Relaxed crystal structures

Y3Pt2Ge3 (Cmcm), relaxed in r2SCAN:
{"group": "Cmcm", "cell": {"a": 4.332, "b": 10.455, "c": 14.415}, "sites": [["Y", "4c", 0, 0.1305, 0.25], ["Y", "8f", 0, 0.4056, 0.1089], ["Pt", "8f", 0, 0.3092, 0.6047], ["Ge", "4c", 0, 0.838, 0.25], ["Ge", "8f", 0, 0.1166, 0.0341]]}

PtAlSi (F-43m), relaxed in r2SCAN:
{"group": "F-43m", "cell": {"a": 5.799}, "sites": [["Pt", "4a", 0, 0, 0], ["Al", "4c", 0.25, 0.25, 0.25], ["Si", "4d", 0.75, 0.75, 0.75]]}

PtGaSi (F-43m), relaxed in r2SCAN:
{"group": "F-43m", "cell": {"a": 5.845}, "sites": [["Pt", "4a", 0, 0, 0], ["Ga", "4c", 0.25, 0.25, 0.25], ["Si", "4d", 0.75, 0.75, 0.75]]}

PtGaSi (P4/nmm), relaxed in r2SCAN:
{"group": "P4/nmm", "origin": 2, "cell": {"a": 4.106, "c": 5.917}, "sites": [["Pt", "2c", 0.25, 0.25, 0.2768], ["Ga", "2a", 0.75, 0.25, 0], ["Si", "2b", 0.75, 0.25, 0.5]]}

Pt3Al2Si4 (P-3m1), relaxed in r2SCAN:
{"group": "P-3m1", "cell": {"a": 4.053, "c": 10.226}, "sites": [["Pt", "1a", 0, 0, 0], ["Pt", "2d", "1/3", "2/3", 0.3375], ["Al", "2d", "1/3", "2/3", 0.0875], ["Si", "2c", 0, 0, 0.2416], ["Si", "2d", "1/3", "2/3", 0.5812]]}

PtGaSi (R-3m), relaxed in r2SCAN:
{"group": "R-3m", "cell": {"a": 4.096, "c": 20.557}, "sites": [["Pt", "6c", 0, 0, 0.2566], ["Ga", "6c", 0, 0, 0.1284], ["Si", "6c", 0, 0, 0.3754]]}

Pt2GaSi3 (R3m), relaxed in r2SCAN:
{"group": "R3m", "cell": {"a": 4.09, "c": 20.135}, "sites": [["Pt", "3a", 0, 0, 0.2523], ["Pt", "3a", 0, 0, 0.7459], ["Ga", "3a", 0, 0, 0.1252], ["Si", "3a", 0, 0, 0.873], ["Si", "3a", 0, 0, 0.3756], ["Si", "3a", 0, 0, 0.6246]]}

Pt3GaSi5 (Imm2), relaxed in r2SCAN:
{"group": "Imm2", "cell": {"a": 4.091, "b": 12.291, "c": 5.765}, "sites": [["Pt", "2a", 0, 0, 0.012], ["Pt", "4d", 0, 0.3287, 0.9887], ["Ga", "2b", 0, 0.5, 0.2463], ["Si", "4d", 0, 0.1678, 0.2457], ["Si", "2b", 0, 0.5, 0.7516], ["Si", "4d", 0, 0.1631, 0.7437]]}

Pt3Ga2Si4 (Imm2), relaxed in r2SCAN:
{"group": "Imm2", "cell": {"a": 4.097, "b": 12.361, "c": 5.796}, "sites": [["Pt", "2a", 0, 0, 0.985], ["Pt", "4d", 0, 0.3385, 0.0118], ["Si", "2b", 0, 0.5, 0.2519], ["Ga", "4d", 0, 0.1652, 0.2511], ["Si", "2b", 0, 0.5, 0.7482], ["Si", "4d", 0, 0.1706, 0.7563]]}

Ni2PtSi6 (Immm), relaxed in LDA:
{"group": "Immm", "cell": {"a": 3.892, "b": 11.567, "c": 5.5}, "sites": [["Pt", "2a", 0, 0, 0], ["Ni", "4g", 0, 0.3311, 0], ["Si", "4j", 0.5, 0, 0.2707], ["Si", "8l", 0, 0.174, 0.2629]]}

NiPt2Si6 (Immm), relaxed in r2SCAN:
{"group": "Immm", "cell": {"a": 4.014, "b": 11.971, "c": 5.621}, "sites": [["Ni", "2a", 0, 0, 0], ["Pt", "4g", 0, 0.3355, 0], ["Si", "4j", 0.5, 0, 0.2285], ["Si", "8l", 0, 0.1589, 0.2398]]}

Ni2PtSi6 (C2/c), relaxed in r2SCAN:
{"group": "C2/c", "cell": {"a": 6.735, "b": 11.761, "c": 6.739, "beta": 108.76}, "sites": [["Pt", "4e", 0, 0.0879, 0.25], ["Ni", "4e", 0, 0.4183, 0.25], ["Ni", "4e", 0, 0.7465, 0.25], ["Si", "8f", 0.135, 0.0908, 0.637], ["Si", "8f", 0.1096, 0.4172, 0.6181], ["Si", "8f", 0.1296, 0.7411, 0.6186]]}

Pt3Ga2Si4 (P-3m1), relaxed in r2SCAN:
{"group": "P-3m1", "cell": {"a": 4.085, "c": 10.165}, "sites": [["Pt", "1a", 0, 0, 0], ["Pt", "2d", "1/3", "2/3", 0.3179], ["Si", "2d", "1/3", "2/3", 0.0807], ["Si", "2c", 0, 0, 0.2485], ["Ga", "2d", "1/3", "2/3", 0.5768]]}

Pt3Ga2Si4 (P4/mbm), relaxed in r2SCAN:
{"group": "P4/mbm", "cell": {"a": 5.889, "c": 8.29}, "sites": [["Pt", "4e", 0, 0, 0.178], ["Pt", "2c", 0, 0.5, 0.5], ["Ga", "4g", 0.1516, 0.6516, 0], ["Si", "8k", 0.2493, 0.7493, 0.3317]]}

Pt3Ga2Si4 (C2/m), relaxed in r2SCAN:
{"group": "C2/m", "cell": {"a": 13.654, "b": 4.09, "c": 5.79, "beta": 114.91}, "sites": [["Pt", "2a", 0, 0, 0], ["Pt", "4i", 0.3384, 0, 0.364], ["Ga", "4i", 0.1716, 0, 0.9193], ["Si", "4i", 0.1654, 0, 0.4069], ["Si", "4i", 0.4944, 0, 0.2436]]}
